Relaxed point defects in TiTaSbO6 (Cc)

Each is one defect in a periodic cell, named by the atoms that it adds and removes. Nearby atoms may have rearranged, and its site needn't be the most stable one. Unless it was free, the lattice is the bulk crystal's, which may come from another functional.

Ti in place of one O atom (O47Sb8Ta8Ti9, charge +3, atomic moments summing to 0.9 μB), loosely relaxed in r2SCAN:
72
Lattice="-8.1445 -2.4236 -5.4913 -8.461 -2.4236 5.5355 -8.3028 7.2708 0.0221" pbc="T T T"
O -11.805 0.262 -4.651
Ta -13.542 1.118 -4.558
Sb -16.445 3.43 -4.072
Ti -11.036 -1.205 -3.576
O -12.879 2.665 -3.535
O -9.343 -0.33 -3.194
O -14.304 0.15 -3.157
O -17.636 2.037 -3.218
O -14.312 5.009 -3.15
O -7.044 0.364 -2.289
O -10.455 2.227 -2.336
O -15.373 2.782 -2.277
O -10.517 -2.488 -2.179
O -11.894 4.671 -1.965
O -11.92 -0.224 -1.919
O -20.177 2.175 -1.852
Ta -13.63 -1.166 -1.787
Ta -5.325 1.193 -1.806
Ta -13.637 3.69 -1.794
Sb -8.313 -0.973 -1.449
Sb -16.639 1.407 -1.427
Sb -8.23 3.938 -1.362
Ti -11.083 1.3 -0.919
Ti -19.412 3.68 -0.897
O -12.934 2.168 -0.793
O -12.918 -2.678 -0.719
O -4.617 -0.282 -0.725
O -17.678 2.851 -0.489
O -9.375 5.348 -0.509
Ti -11.118 6.096 -0.451
O -17.711 -2.021 -0.442
O -14.363 -0.192 -0.38
O -9.445 0.356 -0.437
O -22.718 2.223 -0.388
O -6.036 2.225 -0.427
O -14.339 4.645 -0.35
O -18.793 0.137 0.424
O -10.589 2.611 0.421
O -7.176 4.456 0.438
O -15.519 -2.787 0.477
O -7.171 -0.357 0.488
O -2.229 0.254 0.515
O -15.484 1.98 0.462
O -10.569 -2.539 0.826
O -11.984 0.266 0.76
O -20.4 2.584 0.842
Ta -13.824 -3.694 0.907
Ta -13.734 1.191 0.935
O -11.998 5.086 0.903
Ta -5.476 -1.216 0.978
Sb -16.534 3.487 1.229
Sb -16.739 -1.376 1.328
Sb -8.376 0.998 1.372
Ti -11.211 -1.024 1.865
Ti -19.509 0.954 1.852
Ti -11.152 3.506 1.856
O -4.701 0.271 1.988
O -13.022 2.712 1.964
O -12.887 -2.315 2.062
O -9.479 -0.418 2.309
O -17.923 2.336 2.261
Ti -19.486 3.545 2.303
O -14.295 0.125 2.359
O -14.425 5.039 2.415
O -7.242 0.345 3.234
O -10.67 2.213 3.175
O -15.506 2.788 3.188
O -11.951 -0.363 3.597
Ta -13.756 3.659 3.713
Sb -8.443 -1.002 4.138
Ti -11.247 1.27 4.595
O -13.083 2.118 4.728

Ti in place of one O atom (O47Sb8Ta8Ti9, charge +5, atomic moments summing to 0.8 μB), loosely relaxed in r2SCAN:
72
Lattice="-8.1445 -2.4236 -5.4913 -8.461 -2.4236 5.5355 -8.3028 7.2708 0.0221" pbc="T T T"
O -11.805 0.254 -4.662
Ta -13.548 1.103 -4.571
Sb -16.459 3.439 -4.082
Ti -11.033 -1.22 -3.599
O -12.849 2.671 -3.552
O -9.339 -0.347 -3.212
O -17.649 2.047 -3.216
O -14.281 5.026 -3.151
O -14.275 0.162 -3.142
O -10.386 2.21 -2.368
O -7.041 0.337 -2.296
O -15.372 2.802 -2.273
O -10.51 -2.495 -2.187
O -11.876 4.697 -1.958
O -11.898 -0.218 -1.92
O -20.18 2.156 -1.877
Ta -13.613 -1.168 -1.793
Ta -5.359 1.143 -1.801
Ta -13.645 3.697 -1.79
Sb -8.348 -0.993 -1.463
Sb -16.653 1.429 -1.44
Sb -8.249 3.915 -1.314
Ti -19.451 3.611 -0.984
Ti -11.079 1.299 -0.937
O -12.926 2.171 -0.8
O -12.869 -2.679 -0.687
O -4.622 -0.297 -0.701
O -17.702 2.884 -0.479
O -9.396 5.346 -0.502
O -17.71 -2.018 -0.441
O -14.329 -0.193 -0.372
O -9.447 0.366 -0.447
O -22.648 2.212 -0.361
O -6.044 2.216 -0.432
Ti -11.162 6.034 -0.407
O -14.334 4.639 -0.338
O -18.771 0.11 0.407
O -10.566 2.62 0.395
O -7.184 4.451 0.444
O -15.505 -2.762 0.468
O -7.193 -0.363 0.497
O -2.246 0.222 0.493
O -15.515 1.981 0.477
O -11.944 0.338 0.739
Ta -13.873 -3.684 0.882
Ta -13.79 1.214 0.914
O -20.335 2.605 0.894
O -12.013 5.075 0.928
Ta -5.522 -1.208 0.997
O -10.478 -2.45 1.105
Sb -16.571 3.503 1.217
Sb -16.762 -1.364 1.32
Sb -8.372 1.049 1.325
Ti -19.5 0.831 1.832
Ti -11.148 3.487 1.843
Ti -11.265 -0.866 1.864
O -4.697 0.26 1.999
O -13.03 2.712 1.958
O -12.805 -2.353 2.11
O -18.003 2.339 2.24
O -9.525 -0.29 2.325
O -14.222 0.096 2.344
Ti -19.493 3.542 2.284
O -14.441 5.031 2.438
O -7.223 0.367 3.22
O -10.685 2.202 3.164
O -15.532 2.768 3.214
O -11.92 -0.405 3.601
Ta -13.795 3.607 3.683
Sb -8.451 -0.952 4.08
Ti -11.255 1.242 4.567
O -13.07 2.101 4.713

Ti in place of one O atom (O47Sb8Ta8Ti9, charge -1, atomic moments summing to 2.6 μB), loosely relaxed in r2SCAN:
72
Lattice="-8.1445 -2.4236 -5.4913 -8.461 -2.4236 5.5355 -8.3028 7.2708 0.0221" pbc="T T T"
O -11.791 0.273 -4.665
Ta -13.511 1.155 -4.563
Sb -16.458 3.408 -4.118
O -12.837 2.716 -3.558
Ti -11.013 -1.198 -3.53
O -9.294 -0.355 -3.208
O -17.608 2.025 -3.248
O -14.266 5.016 -3.167
O -14.239 0.237 -3.132
O -10.462 2.223 -2.363
O -15.36 2.813 -2.265
O -7.052 0.371 -2.167
O -10.501 -2.434 -2.125
O -11.877 4.696 -1.967
O -11.931 -0.207 -1.928
O -20.188 2.197 -1.867
Ta -13.685 -1.214 -1.793
Ta -5.371 1.22 -1.829
Ta -13.612 3.708 -1.819
Sb -8.319 -0.99 -1.413
Sb -8.295 3.888 -1.411
Sb -16.583 1.475 -1.326
Ti -11.068 1.258 -0.942
O -12.942 2.179 -0.804
Ti -19.343 3.71 -0.821
O -12.936 -2.689 -0.72
O -4.665 -0.236 -0.705
O -17.762 2.825 -0.566
Ti -11.148 6.129 -0.574
O -9.476 0.328 -0.483
O -9.333 5.293 -0.456
O -17.784 -2.02 -0.406
O -14.343 -0.205 -0.369
O -22.632 2.178 -0.375
O -6.017 2.236 -0.406
O -14.29 4.698 -0.405
O -18.842 0.21 0.39
O -15.471 1.989 0.436
O -10.58 2.629 0.367
O -7.137 4.461 0.433
O -7.203 -0.435 0.549
O -15.394 -2.693 0.655
O -10.603 -2.397 0.723
O -2.292 0.132 0.676
O -11.983 0.323 0.731
Ta -13.845 -3.686 0.847
Ta -13.802 1.242 0.896
O -20.271 2.647 0.884
O -12 5.053 0.921
Ta -5.399 -1.225 0.963
Sb -16.78 -1.416 1.208
Sb -8.262 0.952 1.548
Sb -16.491 3.811 1.627
Ti -11.268 -0.961 1.822
Ti -19.446 1.008 1.833
Ti -11.098 3.505 1.821
O -4.705 0.259 2.005
O -13 2.698 1.963
O -12.852 -2.307 2.099
O -9.534 -0.414 2.301
O -14.332 0.134 2.334
O -17.907 2.22 2.333
O -14.461 4.937 2.328
Ti -19.411 3.703 2.372
O -10.648 2.214 3.144
O -7.176 0.426 3.151
O -15.508 2.761 3.197
O -12.006 -0.294 3.566
Ta -13.666 3.651 3.695
Sb -9.151 -1.899 3.811
Ti -11.187 1.227 4.579
O -13.082 2.12 4.711

Ti in place of one O atom (O47Sb8Ta8Ti9, charge -3, atomic moments summing to 1 μB), relaxed in r2SCAN:
72
Lattice="-8.1445 -2.4236 -5.4913 -8.461 -2.4236 5.5355 -8.3028 7.2708 0.0221" pbc="T T T"
O -11.756 0.287 -4.642
Ta -13.5 1.18 -4.576
Sb -16.487 3.347 -4.114
Ti -11.002 -1.198 -3.547
O -12.878 2.732 -3.535
O -9.261 -0.371 -3.237
O -17.621 2.009 -3.156
O -14.284 5.034 -3.152
O -14.174 0.258 -3.11
O -10.577 2.117 -2.34
O -10.493 -2.495 -2.179
O -6.99 0.375 -2.207
O -15.383 2.844 -2.204
O -11.881 4.707 -1.975
O -11.919 -0.268 -1.888
O -20.204 2.154 -1.882
Ta -13.706 -1.2 -1.791
Ta -5.305 1.202 -1.826
Ta -13.593 3.718 -1.812
Sb -8.355 3.8 -1.467
Sb -8.257 -0.98 -1.435
Sb -16.576 1.49 -1.263
Ti -19.453 3.631 -0.96
Ti -11.096 1.201 -0.883
O -12.971 2.186 -0.788
O -12.931 -2.697 -0.738
O -4.574 -0.232 -0.719
Ti -11.056 6.104 -0.606
O -9.417 0.359 -0.545
O -17.787 2.856 -0.529
O -17.764 -2.05 -0.423
O -14.41 -0.183 -0.385
O -5.952 2.219 -0.399
O -14.262 4.735 -0.408
O -22.578 2.192 -0.329
O -9.417 4.999 -0.278
O -18.793 0.19 0.423
O -7.116 -0.339 0.473
O -15.496 2.062 0.464
O -10.631 2.548 0.454
O -7.107 4.435 0.548
O -15.339 -2.677 0.633
O -10.554 -2.349 0.626
O -2.287 0.138 0.66
O -12.069 0.291 0.726
Ta -13.796 -3.678 0.892
Ta -13.84 1.252 0.91
O -20.228 2.656 0.895
O -11.982 5.06 0.937
Ta -5.372 -1.225 0.981
Sb -16.886 4.19 1.113
Sb -16.765 -1.431 1.17
Sb -8.195 1.072 1.423
Ti -11.178 -0.905 1.863
Ti -19.46 0.971 1.875
Ti -11.127 3.504 1.88
O -4.696 0.285 2
O -13.036 2.696 1.986
O -12.779 -2.32 2.095
O -9.584 -0.132 2.099
O -14.334 0.136 2.348
Ti -19.255 3.702 2.338
O -14.396 5.017 2.378
O -17.998 1.965 2.521
O -7.186 0.493 3.076
O -10.657 2.248 3.197
O -15.53 2.737 3.403
O -11.991 -0.254 3.562
Ta -13.83 3.599 3.683
Sb -9.194 -2.092 3.762
Ti -11.168 1.243 4.618
O -13.061 2.143 4.741

Ti in place of one Sb atom (O48Sb7Ta8Ti9, charge +1), loosely relaxed in r2SCAN:
72
Lattice="-8.1445 -2.4236 -5.4913 -8.461 -2.4236 5.5355 -8.3028 7.2708 0.0221" pbc="T T T"
O -11.776 0.374 -4.593
Ta -13.548 1.168 -4.523
Sb -16.525 3.402 -4.146
O -12.877 2.76 -3.559
Ti -11.072 -1.172 -3.522
O -9.325 -0.406 -3.226
O -17.631 2.007 -3.206
O -14.236 0.263 -3.061
O -14.223 5.053 -3.089
O -10.543 -2.643 -2.41
O -10.519 2.261 -2.346
O -15.423 2.803 -2.261
O -7.092 0.404 -2.171
O -11.856 -0.304 -1.953
O -20.202 2.146 -1.863
O -11.876 4.537 -1.876
Ta -13.728 -1.238 -1.799
Ta -5.392 1.205 -1.822
Ta -13.689 3.633 -1.81
Sb -8.337 -0.983 -1.356
Sb -16.643 1.408 -1.416
Sb -8.295 3.847 -1.408
Ti -11.067 1.287 -0.971
Ti -19.415 3.657 -0.971
Ti -11.179 5.941 -0.865
O -12.921 -2.729 -0.781
Ti -19.439 -0.851 -0.78
O -4.646 -0.329 -0.819
O -12.967 2.092 -0.819
O -9.467 0.365 -0.471
O -17.709 2.816 -0.474
O -17.789 -1.945 -0.395
O -5.96 2.203 -0.352
O -9.435 5.215 -0.445
O -14.346 -0.232 -0.333
O -22.639 2.197 -0.317
O -14.298 4.62 -0.344
O -10.514 -2.26 0.316
O -2.245 0.355 0.254
O -18.84 0.355 0.448
O -10.656 2.629 0.398
O -7.215 -0.428 0.514
O -15.477 2.009 0.524
O -7.177 4.461 0.474
O -15.42 -2.764 0.659
O -11.956 0.242 0.834
Ta -13.777 -3.67 0.925
Ta -5.422 -1.217 0.931
Ta -13.703 1.178 0.919
O -20.239 2.727 0.916
O -11.929 5.186 0.861
Sb -16.714 -1.441 1.302
Sb -16.684 3.404 1.349
Ti -11.237 -1.326 1.601
Sb -8.412 0.834 1.607
Ti -11.187 3.538 1.809
O -4.724 0.329 1.907
Ti -19.52 1.256 1.889
O -13.028 2.73 1.939
O -12.974 -2.129 1.996
O -17.81 2.063 2.35
O -9.601 -0.58 2.378
O -14.271 0.214 2.445
O -14.397 5.054 2.381
O -7.186 0.381 3.162
O -10.67 2.28 3.191
O -10.682 -2.651 3.257
O -15.566 2.812 3.255
Ta -13.833 3.712 3.689
O -11.882 -0.33 3.81
Ti -10.264 -1.077 4.257
O -13.13 2.146 4.709

Ti in place of one Sb atom (O48Sb7Ta8Ti9, charge +2, atomic moments summing to 0.8 μB), loosely relaxed in r2SCAN:
72
Lattice="-8.1445 -2.4236 -5.4913 -8.461 -2.4236 5.5355 -8.3028 7.2708 0.0221" pbc="T T T"
O -11.775 0.372 -4.587
Ta -13.549 1.182 -4.525
Sb -16.527 3.397 -4.15
O -12.874 2.772 -3.561
Ti -11.078 -1.172 -3.533
O -9.336 -0.382 -3.192
O -17.621 1.999 -3.203
O -14.228 0.297 -3.054
O -14.236 5.065 -3.082
O -10.551 -2.636 -2.415
O -10.526 2.258 -2.328
O -15.417 2.809 -2.254
O -7.09 0.4 -2.178
O -11.872 -0.304 -1.932
O -20.189 2.131 -1.866
O -11.875 4.54 -1.884
Ta -13.716 -1.204 -1.804
Ta -5.39 1.207 -1.8
Ta -13.695 3.643 -1.815
Sb -8.318 -0.99 -1.393
Sb -16.633 1.411 -1.403
Sb -8.291 3.847 -1.418
Ti -11.102 1.32 -0.959
Ti -19.414 3.654 -0.977
Ti -11.167 5.932 -0.886
O -12.96 -2.729 -0.811
Ti -19.436 -0.851 -0.777
O -4.637 -0.333 -0.817
O -12.942 2.104 -0.807
O -17.709 2.828 -0.475
O -9.432 5.216 -0.452
O -17.8 -1.951 -0.384
O -9.411 0.377 -0.377
O -14.338 -0.224 -0.336
O -22.643 2.183 -0.313
O -5.973 2.19 -0.334
O -14.288 4.618 -0.336
O -10.553 -2.248 0.302
O -2.248 0.354 0.262
O -18.841 0.356 0.448
O -10.602 2.606 0.422
O -7.2 -0.456 0.482
O -15.471 2.017 0.524
O -7.177 4.461 0.47
O -15.439 -2.766 0.64
O -11.962 0.243 0.843
Ta -13.801 -3.673 0.914
Ta -5.358 -1.245 0.94
Ta -13.708 1.185 0.945
O -20.249 2.735 0.906
O -11.905 5.175 0.867
Sb -16.713 -1.435 1.302
Sb -16.684 3.41 1.353
Sb -8.435 0.69 1.526
Ti -11.286 -1.344 1.599
Ti -11.155 3.514 1.835
O -4.73 0.338 1.905
Ti -19.527 1.276 1.876
O -13.014 2.731 1.943
O -12.997 -2.136 1.992
O -17.812 2.067 2.347
O -9.614 -0.597 2.37
O -14.392 5.075 2.394
O -14.274 0.213 2.458
O -7.25 0.475 3.098
O -10.627 2.249 3.183
O -15.561 2.815 3.243
O -10.68 -2.644 3.254
Ta -13.831 3.709 3.687
O -11.89 -0.334 3.813
Ti -10.278 -1.079 4.279
O -13.126 2.14 4.703

Ta in place of one O atom (O47Sb8Ta9Ti8, charge +1), loosely relaxed in r2SCAN:
72
Lattice="-8.1445 -2.4236 -5.4913 -8.461 -2.4236 5.5355 -8.3028 7.2708 0.0221" pbc="T T T"
O -11.806 0.273 -4.647
Ta -13.561 1.142 -4.571
Sb -16.47 3.416 -4.056
Ti -10.996 -1.194 -3.613
Ti -11.037 3.3 -3.604
O -12.919 2.649 -3.505
O -9.333 -0.328 -3.219
O -14.302 0.133 -3.172
O -17.635 2.026 -3.174
O -14.304 5.008 -3.166
O -10.505 -2.513 -2.261
O -7.011 0.378 -2.317
O -10.541 2.047 -2.312
O -15.407 2.839 -2.204
O -11.867 4.637 -2.001
O -11.928 -0.269 -1.879
O -20.21 2.18 -1.912
Ta -13.645 -1.137 -1.789
Ta -5.312 1.217 -1.813
Ta -13.607 3.696 -1.808
Sb -8.252 -0.994 -1.407
Sb -8.311 3.832 -1.355
Sb -16.625 1.47 -1.311
Ti -19.503 3.674 -1.009
Ti -11.107 1.236 -0.831
O -12.961 2.175 -0.764
O -12.957 -2.675 -0.748
O -4.605 -0.236 -0.722
Ti -11.085 6.147 -0.569
O -17.691 -2.028 -0.46
O -17.797 2.861 -0.483
O -9.367 5.306 -0.451
O -14.407 -0.128 -0.401
O -9.435 0.312 -0.405
O -22.661 2.251 -0.385
O -6.033 2.251 -0.447
O -14.251 4.745 -0.419
O -18.757 0.119 0.441
O -10.595 2.612 0.44
O -15.479 -2.779 0.484
O -7.118 -0.308 0.455
O -2.213 0.302 0.455
O -15.533 2.174 0.502
O -7.162 4.463 0.552
O -10.627 -2.433 0.658
O -12.032 0.293 0.796
O -20.351 2.608 0.832
Ta -13.783 -3.685 0.927
Ta -13.861 1.287 0.927
Sb -16.725 4.031 0.917
O -11.979 5.1 0.89
Ta -5.407 -1.228 0.988
Sb -16.713 -1.393 1.328
Sb -8.34 1.001 1.377
Ti -11.235 -0.985 1.883
Ti -11.151 3.533 1.872
O -4.707 0.274 2
O -13.027 2.719 1.973
O -12.802 -2.322 2.071
O -9.451 -0.448 2.284
O -14.317 0.127 2.328
Ta -19.135 3.482 2.258
O -14.496 5.004 2.364
O -17.94 1.886 2.542
O -7.254 0.347 3.218
O -10.677 2.22 3.184
O -15.467 2.662 3.381
O -11.967 -0.317 3.58
Ta -13.855 3.605 3.687
Sb -8.457 -1.024 4.118
Ti -11.227 1.312 4.629
O -13.055 2.148 4.76

Ta in place of one O atom (O47Sb8Ta9Ti8, charge +3), loosely relaxed in r2SCAN:
72
Lattice="-8.1445 -2.4236 -5.4913 -8.461 -2.4236 5.5355 -8.3028 7.2708 0.0221" pbc="T T T"
O -11.82 0.262 -4.663
Ta -13.559 1.092 -4.563
Sb -16.464 3.434 -4.077
Ti -11.027 -1.195 -3.591
Ti -11.122 3.344 -3.639
O -12.92 2.639 -3.529
O -9.353 -0.308 -3.187
O -14.323 0.126 -3.169
O -17.646 2.042 -3.221
O -14.313 5.013 -3.139
O -7.053 0.371 -2.303
O -10.442 2.23 -2.325
O -15.387 2.777 -2.28
O -10.5 -2.478 -2.207
O -11.903 4.638 -1.985
O -11.926 -0.216 -1.922
O -20.179 2.195 -1.852
Ta -13.629 -1.173 -1.779
Ta -5.335 1.189 -1.806
Ta -13.665 3.677 -1.785
Sb -8.306 -0.967 -1.441
Sb -16.67 1.424 -1.417
Sb -8.195 3.938 -1.345
Ti -11.072 1.283 -0.91
Ti -19.382 3.713 -0.912
O -12.926 2.169 -0.793
O -12.931 -2.68 -0.719
O -4.643 -0.278 -0.72
O -17.668 2.886 -0.491
O -9.366 5.336 -0.501
Ti -11.096 6.136 -0.489
O -17.718 -1.999 -0.443
O -14.365 -0.189 -0.382
O -9.437 0.358 -0.435
O -22.733 2.237 -0.394
O -6.076 2.229 -0.442
O -14.371 4.622 -0.331
O -18.819 0.153 0.437
O -10.585 2.603 0.419
O -7.179 4.462 0.438
O -15.541 -2.772 0.491
O -7.166 -0.368 0.485
O -2.211 0.289 0.501
O -15.451 1.995 0.456
O -10.605 -2.498 0.763
O -11.974 0.261 0.758
O -20.441 2.582 0.847
Ta -13.862 -3.684 0.903
Ta -13.71 1.178 0.933
O -12.016 5.071 0.888
Ta -5.443 -1.222 0.982
Sb -16.374 3.538 1.246
Sb -16.753 -1.353 1.338
Sb -8.343 0.991 1.382
Ti -11.158 3.518 1.83
Ti -11.207 -0.994 1.929
O -4.696 0.267 1.995
O -13.024 2.708 1.972
O -12.884 -2.332 2.074
O -17.832 2.377 2.249
O -9.472 -0.418 2.318
O -14.307 0.114 2.346
Ta -19.386 3.546 2.301
O -14.447 5.024 2.402
O -7.243 0.342 3.237
O -10.682 2.24 3.183
O -15.487 2.799 3.177
O -11.984 -0.33 3.599
Ta -13.727 3.675 3.72
Sb -8.463 -0.995 4.148
Ti -11.245 1.313 4.613
O -13.103 2.129 4.738

Ta in place of one O atom (O47Sb8Ta9Ti8, charge +5, atomic moments summing to 1.5 μB), loosely relaxed in r2SCAN:
72
Lattice="-8.1445 -2.4236 -5.4913 -8.461 -2.4236 5.5355 -8.3028 7.2708 0.0221" pbc="T T T"
O -11.817 0.246 -4.671
Ta -13.568 1.081 -4.58
Sb -16.447 3.437 -4.07
Ti -11.04 -1.174 -3.563
O -12.882 2.646 -3.552
O -9.357 -0.295 -3.19
O -14.308 0.139 -3.159
O -17.648 2.047 -3.218
O -14.294 5.01 -3.15
O -10.408 2.249 -2.358
O -7.031 0.347 -2.306
O -15.382 2.786 -2.273
O -10.506 -2.456 -2.162
O -11.899 4.678 -1.966
O -11.923 -0.2 -1.917
Ta -13.628 -1.169 -1.778
Ta -5.345 1.155 -1.815
O -20.178 2.175 -1.825
Ta -13.678 3.688 -1.778
Sb -8.333 -0.968 -1.457
Sb -16.67 1.423 -1.42
Sb -8.218 3.936 -1.34
Ti -11.072 1.314 -0.928
Ti -19.395 3.69 -0.915
O -12.924 2.182 -0.8
O -12.923 -2.683 -0.688
O -4.592 -0.283 -0.694
O -17.719 -2.019 -0.454
O -17.678 2.886 -0.481
O -9.391 5.361 -0.529
O -14.356 -0.183 -0.373
O -9.445 0.377 -0.441
O -22.681 2.188 -0.361
O -6.059 2.207 -0.442
O -14.352 4.641 -0.325
Ti -11.127 6.093 -0.336
O -18.792 0.097 0.416
O -10.571 2.63 0.396
O -7.187 4.45 0.431
O -15.536 -2.773 0.479
O -7.17 -0.342 0.484
O -15.483 1.999 0.462
O -2.194 0.246 0.565
O -11.961 0.326 0.733
O -10.583 -2.487 0.848
Ta -13.909 -3.705 0.858
Ta -13.754 1.2 0.92
O -20.356 2.598 0.912
Ta -5.5 -1.195 1.006
O -12.019 5.079 0.952
Sb -16.449 3.533 1.232
Sb -16.773 -1.346 1.309
Sb -8.342 1.047 1.346
Ti -11.195 -0.909 1.828
Ti -19.56 0.822 1.818
Ti -11.138 3.495 1.844
O -4.695 0.271 2.012
O -13.025 2.72 1.962
O -12.843 -2.383 2.106
O -17.949 2.397 2.236
O -9.477 -0.363 2.29
O -14.242 0.106 2.35
Ta -19.465 3.6 2.372
O -14.444 5.04 2.434
O -7.241 0.364 3.226
O -10.681 2.2 3.162
O -15.521 2.797 3.169
O -11.925 -0.391 3.568
Ta -13.727 3.634 3.685
Sb -8.463 -0.971 4.09
Ti -11.268 1.227 4.549
O -13.084 2.093 4.711

Ta in place of one O atom (O47Sb8Ta9Ti8, charge +7), loosely relaxed in r2SCAN:
72
Lattice="-8.1445 -2.4236 -5.4913 -8.461 -2.4236 5.5355 -8.3028 7.2708 0.0221" pbc="T T T"
O -11.761 0.339 -4.655
Ta -13.506 1.169 -4.614
Sb -16.417 3.476 -4.115
O -12.798 2.721 -3.581
Ti -10.903 3.151 -3.592
Ti -11.064 -1.101 -3.484
O -9.336 -0.329 -3.205
O -14.299 0.237 -3.182
O -17.648 2.11 -3.243
O -13.685 5.228 -3.177
O -10.32 2.021 -2.367
O -7.077 0.336 -2.335
O -15.356 2.834 -2.308
O -10.495 -2.427 -2.163
O -20.222 2.083 -2.017
Ta -13.712 -1.131 -1.923
O -11.942 -0.233 -1.924
Ta -5.459 1.187 -1.828
Ta -13.639 3.586 -1.795
O -11.738 4.387 -1.812
Sb -8.341 -1.059 -1.512
Sb -16.678 1.434 -1.482
Sb -8.305 3.901 -1.255
Ti -19.474 3.503 -1.162
O -4.465 -0.372 -1.006
O -12.933 -2.711 -0.896
Ti -11.06 1.212 -0.848
O -12.965 2.095 -0.822
O -17.716 -2.025 -0.529
O -17.758 2.865 -0.538
O -14.361 -0.24 -0.398
O -9.465 0.243 -0.446
O -22.629 2.118 -0.423
O -6.026 2.201 -0.402
O -14.252 4.645 -0.404
O -9.347 5.377 -0.404
Ti -10.988 6.288 -0.303
O -10.558 2.615 0.335
O -7.105 -0.344 0.37
O -18.708 0.187 0.372
O -7.157 4.464 0.417
Ta -13.893 -3.656 0.544
O -15.539 -2.803 0.477
O -15.573 2.003 0.506
O -2.092 0.342 0.608
O -20.108 3.005 0.724
O -11.956 0.329 0.812
Ta -5.483 -1.254 0.939
Ta -13.843 1.156 0.864
O -11.913 5.207 0.903
Sb -16.747 -1.393 1.286
Sb -8.333 0.997 1.255
Sb -16.761 3.404 1.307
Ti -11.125 3.512 1.79
O -12.821 -2.137 1.901
O -4.701 0.307 1.888
O -13.046 2.699 1.872
Ti -11.333 -0.805 2.109
O -9.492 -0.426 2.185
O -18.184 2.283 2.283
O -14.322 0.125 2.356
O -14.467 5.039 2.364
Ta -20.095 3.477 2.568
O -7.276 0.374 3.126
O -10.64 2.244 3.106
O -10.622 -2.521 3.236
O -15.624 2.747 3.166
Ta -13.837 3.508 3.522
O -12.045 -0.207 3.633
Sb -8.517 -1.014 3.966
Ti -11.192 1.368 4.598
O -13.092 2.129 4.673

Ta in place of one O atom (O47Sb8Ta9Ti8, charge -1, atomic moments summing to 1.6 μB), loosely relaxed in r2SCAN:
72
Lattice="-8.1445 -2.4236 -5.4913 -8.461 -2.4236 5.5355 -8.3028 7.2708 0.0221" pbc="T T T"
O -11.782 0.287 -4.666
Ta -13.511 1.166 -4.564
Sb -16.464 3.397 -4.111
Ti -11.01 -1.173 -3.543
O -12.854 2.718 -3.546
O -9.294 -0.336 -3.201
O -17.616 2.031 -3.207
O -14.274 5.023 -3.173
O -14.234 0.246 -3.13
O -10.493 2.216 -2.346
O -10.494 -2.456 -2.174
O -7.034 0.373 -2.166
O -15.37 2.823 -2.238
O -11.873 4.726 -1.981
O -11.925 -0.214 -1.931
O -20.195 2.19 -1.87
Ta -13.685 -1.195 -1.788
Ta -5.347 1.215 -1.823
Ta -13.622 3.72 -1.82
Sb -8.311 -0.968 -1.408
Sb -8.294 3.866 -1.414
Sb -16.613 1.48 -1.315
Ti -11.085 1.257 -0.925
Ti -19.363 3.719 -0.876
O -12.959 2.2 -0.8
O -12.945 -2.688 -0.73
O -4.64 -0.232 -0.693
O -9.474 0.344 -0.473
O -17.759 2.849 -0.517
Ti -11.122 6.13 -0.54
O -17.786 -2.033 -0.407
O -14.394 -0.181 -0.385
O -22.645 2.176 -0.372
O -5.998 2.229 -0.401
O -14.291 4.715 -0.402
O -9.359 5.197 -0.389
O -18.83 0.207 0.4
O -10.594 2.617 0.395
O -7.126 4.461 0.446
O -7.187 -0.409 0.533
O -15.498 2.003 0.484
O -15.402 -2.68 0.645
O -10.628 -2.35 0.644
O -2.263 0.157 0.657
O -12.033 0.32 0.698
Ta -13.868 -3.681 0.833
Ta -13.794 1.222 0.904
O -20.276 2.65 0.866
O -12.008 5.053 0.934
Ta -5.399 -1.213 0.976
Sb -16.793 -1.399 1.196
Sb -8.226 0.997 1.525
Sb -16.452 3.758 1.518
Ti -11.186 -0.914 1.829
Ti -19.46 1.009 1.842
Ti -11.113 3.503 1.838
O -4.697 0.275 2.001
O -13.017 2.694 1.972
O -12.846 -2.333 2.097
O -9.497 -0.345 2.289
O -14.332 0.13 2.342
O -14.454 4.958 2.342
O -17.893 2.146 2.365
Ta -19.343 3.766 2.359
O -7.16 0.444 3.129
O -10.653 2.226 3.16
O -15.535 2.788 3.202
O -11.998 -0.28 3.565
Ta -13.685 3.648 3.696
Sb -9.173 -1.945 3.781
Ti -11.186 1.229 4.59
O -13.085 2.129 4.717
